Relaxed structures: F-43m InSb(100) on Fm-3m SnTe(100)

2 cells of InSb(100) on 2 of SnTe(100), with [001] along [001]; the film is strained by −2.9% and −2.9% in the plane and +3.4% along its normal. The learned potential PET-MAD placed the film on the substrate, for up to three pairs of terminations. DFT then relaxed up to 6 Å on each side of the interface, with the rest of the substrate held and the rest of the film rigid, and the same atoms of each slab alone.

The interface (14 In, 14 Sb, 14 Sn and 14 Te atoms), relaxed in r2SCAN+rVV10:
56
Lattice="4.4811 4.4811 0 -4.4811 4.4811 0 0 0 56" pbc="T T F"
Te 2.231 2.232 6.794
Te 2.231 6.713 6.794
Sn 0 0.02 6.898
Sn 0 4.501 6.898
Sn 2.232 2.244 9.816
Sn 2.232 6.725 9.816
Te -0.016 4.472 9.881
Te 4.465 4.472 9.881
Sn 0 0 13.115
Te -2.241 2.241 13.115
Te 2.24 2.24 13.115
Sn 0 4.481 13.115
Te 0 0 16.284
Sn -2.24 2.24 16.284
Sn 2.24 2.24 16.284
Te 0 4.481 16.284
Sn 0 0 19.452
Te -2.241 2.241 19.452
Te 2.24 2.24 19.452
Sn 0 4.481 19.452
Sn 2.25 2.339 22.612
Te -4.444 4.477 22.608
Te -0.023 4.473 22.61
Sn 2.248 6.608 22.614
Te 2.25 2.389 25.849
Sn -4.228 4.47 25.782
Sn -0.231 4.469 25.786
Te 2.251 6.548 25.85
In 2.255 4.465 28.224
Sb -3.998 4.462 28.9
Sb -0.455 4.461 28.902
In 0.017 2.22 30.589
In 0.017 6.701 30.588
Sb -2.223 6.722 32.283
Sb 2.257 6.679 32.283
In -2.228 4.46 33.96
In 2.253 4.46 33.96
Sb 0.012 4.46 35.648
Sb 0.012 8.941 35.648
In 0.012 2.22 37.335
In 0.013 6.701 37.335
Sb -2.228 6.701 39.022
Sb 2.253 6.701 39.022
In -2.228 4.46 40.709
In 2.253 4.46 40.709
Sb 0.012 4.46 42.396
Sb 0.012 8.941 42.396
In 0.012 2.22 44.083
In 0.013 6.701 44.083
Sb -2.209 2.221 45.753
Sb -2.243 6.703 45.755
In -2.235 4.462 47.475
In 2.253 4.463 47.475
In 0.016 2.231 49.23
Sb 0.011 4.913 49.212
Sb 0.013 8.508 49.222

The strained slab of F-43m InSb(100) alone (14 In and 14 Sb atoms), relaxed in r2SCAN+rVV10:
28
Lattice="4.4811 4.4811 0 -4.4811 4.4811 0 0 0 33.6" pbc="T T F"
In 2.258 4.453 6.455
Sb -4.023 4.455 6.598
Sb -0.423 4.456 6.598
In 0.013 2.215 8.368
In 0.014 6.696 8.368
Sb -2.228 6.71 10.069
Sb 2.253 6.685 10.069
In -2.233 4.458 11.743
In 2.248 4.458 11.743
Sb 0.008 4.458 13.43
Sb 0.008 8.939 13.43
In 0.008 2.217 15.117
In 0.008 6.698 15.117
Sb -2.233 6.698 16.804
Sb 2.248 6.698 16.804
In -2.233 4.458 18.491
In 2.248 4.458 18.491
Sb 0.008 4.458 20.178
Sb 0.008 8.939 20.178
In 0.008 2.217 21.865
In 0.008 6.698 21.865
Sb -2.214 2.219 23.535
Sb -2.248 6.701 23.537
In -2.24 4.459 25.257
In 2.248 4.461 25.257
In 0.011 2.228 27.012
Sb 0.006 4.911 26.994
Sb 0.008 8.506 27.004

The interface (14 In, 14 Sb, 14 Sn and 14 Te atoms), relaxed in r2SCAN+rVV10:
56
Lattice="4.4811 4.4811 0 -4.4811 4.4811 0 0 0 57.6" pbc="T T F"
Te 2.231 2.232 6.617
Te 2.231 6.713 6.617
Sn 0 0.02 6.721
Sn 0 4.501 6.721
Sn 2.232 2.244 9.639
Sn 2.232 6.725 9.639
Te -0.016 4.472 9.704
Te 4.465 4.472 9.704
Sn 0 0 12.938
Te -2.241 2.241 12.938
Te 2.24 2.24 12.938
Sn 0 4.481 12.938
Te 0 0 16.107
Sn -2.24 2.24 16.107
Sn 2.24 2.24 16.107
Te 0 4.481 16.107
Sn 0 0 19.275
Te -2.241 2.241 19.275
Te 2.24 2.24 19.275
Sn 0 4.481 19.275
Te -0.003 0.029 22.442
Te 0.001 4.485 22.382
Sn -2.182 6.719 22.461
Sn 2.22 6.718 22.456
Sn 0.032 0.077 25.519
Sn 0.023 4.38 25.6
Te -2.147 6.76 25.71
Te 2.136 6.76 25.72
In 0 6.552 28.264
In -0.003 3.548 28.496
Sb 0.001 0.617 28.78
Sb -2.125 4.636 30.341
Sb 2.123 4.638 30.338
In -2.27 2.4 32.069
In 2.262 2.401 32.068
Sb -0.004 2.389 33.751
Sb -0.004 6.87 33.751
In -0.004 0.148 35.438
In -0.004 4.629 35.438
Sb -2.244 4.629 37.125
Sb 2.237 4.629 37.125
In -2.244 2.389 38.812
In 2.237 2.389 38.812
Sb -0.004 2.389 40.499
Sb -0.004 6.87 40.499
In -0.004 0.148 42.187
In -0.004 4.629 42.187
Sb -2.244 4.629 43.874
Sb 2.237 4.629 43.874
In -2.247 2.409 45.543
In 2.234 2.364 45.565
Sb -0.02 2.447 47.262
Sb 0.008 6.923 47.262
In 0.523 4.696 48.871
In 3.92 4.695 48.854
Sb 2.231 4.363 50.984

The strained slab of F-43m InSb(100) alone (14 In and 14 Sb atoms), relaxed in r2SCAN+rVV10:
28
Lattice="4.4811 4.4811 0 -4.4811 4.4811 0 0 0 35.84" pbc="T T F"
In -0.004 3.19 6.614
In -0.003 6.07 6.611
Sb -0.006 0.149 6.953
Sb -2.099 4.63 8.545
Sb 2.087 4.63 8.547
In -2.251 2.39 10.294
In 2.23 2.389 10.294
Sb -0.011 2.384 11.974
Sb -0.01 6.865 11.974
In -0.011 0.144 13.661
In -0.011 4.625 13.661
Sb -2.251 4.625 15.349
Sb 2.23 4.625 15.349
In -2.251 2.384 17.036
In 2.23 2.384 17.036
Sb -0.011 2.384 18.723
Sb -0.01 6.865 18.723
In -0.011 0.144 20.41
In -0.011 4.625 20.41
Sb -2.251 4.625 22.097
Sb 2.23 4.625 22.097
In -2.254 2.405 23.767
In 2.227 2.36 23.788
Sb -0.027 2.443 25.485
Sb 0.002 6.919 25.485
In 0.516 4.692 27.094
In 3.914 4.691 27.077
Sb 2.224 4.358 29.207
